Relaxed crystal structures

Y6CoBi2 (Imm2), relaxed in r2SCAN:
{"group": "Imm2", "cell": {"a": 8.374, "b": 14.497, "c": 8.361}, "sites": [["Y", "2a", 0, 0, 0], ["Y", "2b", 0, 0.5, 0.462], ["Y", "4c", 0.2364, 0, 0.6168], ["Y", "4d", 0, 0.201, 0.5693], ["Y", "4d", 0, 0.2997, 0.0923], ["Y", "8e", 0.231, 0.3835, 0.7653], ["Co", "2a", 0, 0, 0.3609], ["Co", "2b", 0, 0.5, 0.9163], ["Bi", "8e", 0.2439, 0.1668, 0.8815]]}
